Relaxed surfaces of In2BeGeN4 (Pmn21)

Miller indices refer to the conventional cell with roughly a = 6.5 Å, b = 5.6 Å, c = 5.3 Å. A slab's termination, or an adsorbate's site, needn't be the most stable one. Unless it was free, the lattice is the bulk crystal's, which may come from another functional.

A (110) slab (6 Be, 6 Ge, 12 In and 24 N atoms), relaxed in r2SCAN+rVV10:
48
Lattice="5.256 0 0 0 8.5995 0 0 0 26.3091" pbc="T T F"
N 0.971 1.958 7.253
Be 2.528 1.628 7.511
N 3.086 0.037 7.587
In 5.157 0.231 7.569
N 0.517 4.772 8.205
In 2.603 4.826 8.183
N 3.442 2.891 8.25
Ge 0.065 3.009 8.434
Ge 2.625 7.996 9.259
N 0.771 8.146 9.412
In 0.014 6.202 9.678
N 3.116 6.218 9.706
N 0.466 2.318 10.222
In 2.642 2.41 10.254
N 3.487 0.487 10.513
Be 5.238 0.584 10.61
Be 2.603 5.586 11.472
N 0.873 5.696 11.562
In 0.02 3.761 11.756
N 3.103 3.834 11.806
N 0.474 8.559 12.328
In 2.638 0.005 12.392
N 3.407 6.632 12.606
Ge 0.001 6.776 12.774
Ge 2.629 3.181 13.535
N 0.779 3.324 13.703
In 0.01 1.353 13.917
N 3.102 1.397 13.981
N 0.475 6.123 14.503
In 2.648 6.195 14.553
N 3.501 4.26 14.748
Be 5.231 4.371 14.837
Be 2.61 0.773 15.699
N 0.859 0.87 15.796
In 0.014 7.546 16.055
N 3.094 7.639 16.087
N 0.488 3.739 16.603
In 2.642 3.755 16.631
N 3.399 1.811 16.897
Ge 5.253 1.961 17.05
Ge 2.693 6.948 17.875
In 5.231 5.131 18.127
N 3.145 5.184 18.104
N 0.814 7.066 18.059
In 2.529 1.127 18.74
N 0.458 1.32 18.722
Be 5.156 8.329 18.799
N 3.599 7.999 19.057

A (210) slab (8 Be, 8 Ge, 16 In and 32 N atoms), relaxed in r2SCAN+rVV10:
64
Lattice="5.256 0 0 0 13.0861 0 0 0 23.8599" pbc="T T F"
N 0.775 2.672 7.158
N 0.45 5.559 7.175
In 2.484 5.701 7.22
In 2.581 12.083 7.209
Ge 2.5 2.49 7.365
N 0.965 9.132 7.36
N 0.521 12.076 7.374
Be 5.195 4.064 7.502
Be 2.513 8.963 7.702
N 3.211 0.907 7.773
N 3.502 3.928 7.846
N 3.438 10.35 8.016
In 0.054 0.919 8.064
In 0.016 7.412 8.056
Ge 0.06 10.472 8.139
N 3.123 7.465 8.248
In 2.677 4.011 9.983
N 0.848 0.955 10.121
Ge 2.612 7.363 10.095
N 0.768 7.553 10.144
N 0.459 10.415 10.054
In 2.625 10.541 10.06
N 0.554 3.905 10.197
Be 2.516 0.831 10.393
N 3.393 2.195 10.854
N 3.491 8.79 10.87
Be 5.238 8.899 10.908
Ge 0.008 2.366 10.983
In 0.033 5.779 11.01
N 3.124 5.82 11.038
In 5.253 12.277 10.968
N 3.078 12.438 11.01
N 0.45 2.234 12.85
N 0.496 8.853 12.822
In 2.625 2.396 12.892
In 2.661 8.894 12.85
Ge 2.636 12.306 12.877
Be 2.61 5.774 12.952
N 0.863 5.882 12.99
N 0.765 12.478 13.006
Be 5.144 0.755 13.467
N 3.476 0.632 13.739
N 3.396 7.12 13.716
N 3.182 10.768 13.663
In 5.253 4.132 13.8
N 3.087 4.257 13.806
Ge 5.24 7.309 13.765
In 0.049 10.662 13.877
N 0.495 7.207 15.612
Ge 2.688 4.2 15.721
In 2.682 0.668 15.796
N 0.81 4.323 15.844
In 2.644 7.261 15.804
N 0.874 10.744 16.014
N 0.583 0.679 16.087
Be 5.141 5.709 16.158
Be 2.567 10.609 16.358
N 3.149 2.596 16.486
N 3.593 5.541 16.5
Ge 5.128 12.182 16.494
In 5.112 8.971 16.64
In 5.21 2.589 16.651
N 3.078 9.113 16.685
N 3.403 12 16.702

A (100) slab (4 Be, 4 Ge, 8 In and 16 N atoms), relaxed in r2SCAN+rVV10 with the first 16 atoms held:
32
Lattice="5.256 0 0 0 5.6949 0 0 0 25.635" pbc="T T F"
N 3.497 0.736 10.392
Be 5.237 0.868 10.392
Ge 2.629 4.798 10.392
N 0.778 5.01 10.392
N 0.475 1.756 11.984
In 2.64 1.829 11.997
In 0.012 3.866 12.009
N 3.103 3.939 12.021
N 3.406 0.685 13.614
Ge 0.001 0.897 13.614
Be 2.609 4.827 13.614
N 0.869 4.959 13.614
N 0.475 1.756 15.243
In 2.64 1.829 15.231
In 0.012 3.866 15.218
N 3.103 3.939 15.206
N 3.487 0.632 7.162
N 1.01 4.951 7.168
Ge 5.22 0.647 7.453
Be 2.592 4.993 7.507
In 2.685 1.84 8.693
In 0.053 3.822 8.705
N 0.526 1.756 8.839
N 3.139 3.937 8.783
Ge 2.628 4.778 16.843
N 3.489 0.726 16.89
Be 5.242 0.876 16.92
N 0.773 5.002 16.893
N 0.461 1.724 18.377
In 2.522 1.84 18.403
In 5.209 3.737 18.386
N 3.119 3.879 18.393

A (230) slab (14 Be, 14 Ge, 28 In and 56 N atoms), relaxed in r2SCAN+rVV10:
112
Lattice="5.256 0 0 0 22.4367 0 0 0 27.3106" pbc="T T F"
N 3.078 0.506 7.248
In 5.138 0.713 7.236
N 0.971 2.456 7.279
Be 2.526 2.07 7.479
N 3.444 3.18 8.438
Ge 0.066 3.258 8.639
Ge 2.621 21.91 8.719
N 0.522 5.03 8.769
In 2.608 5.087 8.754
N 3.098 8.942 8.897
In 5.169 9.134 8.917
N 0.982 10.892 8.922
N 3.041 20.101 8.885
N 0.766 22.099 8.901
In 5.1 20.234 8.96
Be 2.539 10.518 9.115
N 3.454 11.622 10.079
N 3.486 0.374 10.172
Be 5.229 0.479 10.291
N 0.471 2.227 10.258
In 2.649 2.303 10.305
Ge 0.078 11.703 10.281
Be 2.611 19.178 10.345
Ge 2.636 7.992 10.415
N 0.526 13.482 10.39
In 2.615 13.538 10.364
N 3.049 17.373 10.43
In 0.022 6.151 10.487
N 3.124 6.164 10.515
N 0.783 8.111 10.595
In 5.116 17.44 10.591
N 0.865 19.281 10.552
N 3.424 19.994 11.795
N 3.499 8.826 11.856
N 0.482 10.685 11.905
N 0.495 21.946 11.872
In 2.664 21.976 11.928
In 0.028 3.352 12.043
Be 5.252 8.9 11.968
In 2.657 10.764 11.953
Ge 2.638 16.461 11.995
Ge 0.011 20.129 12.008
N 3.111 3.414 12.104
Be 2.612 5.2 12.122
In 0.023 14.571 12.131
N 3.124 14.616 12.129
N 0.882 5.29 12.235
N 0.794 16.543 12.253
N 3.417 6.009 13.44
N 3.516 17.252 13.439
N 0.487 7.957 13.54
Ge 0.012 6.117 13.635
In 2.652 7.984 13.606
Be 5.24 17.338 13.59
N 0.498 19.13 13.556
In 2.673 19.199 13.612
In 0.024 0.573 13.704
Ge 2.64 2.44 13.676
In 0.045 11.795 13.698
Be 2.612 13.656 13.721
N 3.115 0.601 13.77
N 3.126 11.864 13.755
N 0.789 2.548 13.871
N 0.888 13.743 13.872
N 3.51 3.268 15.076
N 3.422 14.451 15.057
Be 5.24 3.358 15.188
N 0.483 5.143 15.207
N 0.496 16.379 15.182
In 2.651 16.423 15.18
In 2.656 5.205 15.267
Ge 2.639 10.865 15.302
Ge 0.01 14.534 15.316
Be 2.624 22.095 15.342
In 0.036 9.018 15.382
N 3.123 9.048 15.438
In 0.029 20.231 15.358
N 3.11 20.309 15.406
N 0.796 11 15.515
N 0.871 22.169 15.454
N 3.411 0.446 16.716
In 2.488 13.554 16.72
N 0.496 2.394 16.796
In 2.65 2.407 16.824
N 3.493 11.714 16.759
Ge 0.008 0.565 16.895
N 0.421 13.621 16.88
N 3.154 17.513 16.921
In 5.243 17.456 16.947
In 0.021 6.254 17.006
Be 2.601 8.079 17.02
Be 5.239 11.817 16.966
Ge 2.706 19.292 17.029
N 3.099 6.331 17.052
N 0.858 8.184 17.138
N 0.826 19.372 17.231
Be 5.167 20.477 18.196
N 3.394 8.895 18.41
In 2.472 10.76 18.35
N 0.413 10.894 18.425
N 3.61 20.102 18.388
In 2.541 21.861 18.394
N 0.47 22.053 18.414
N 3.15 3.527 18.542
In 5.236 3.471 18.557
Ge 5.249 9.085 18.591
Ge 2.694 5.3 18.671
N 0.816 5.377 18.873
Be 5.154 6.488 19.832
N 3.599 6.102 20.032
In 2.51 7.845 20.075
N 0.45 8.052 20.063
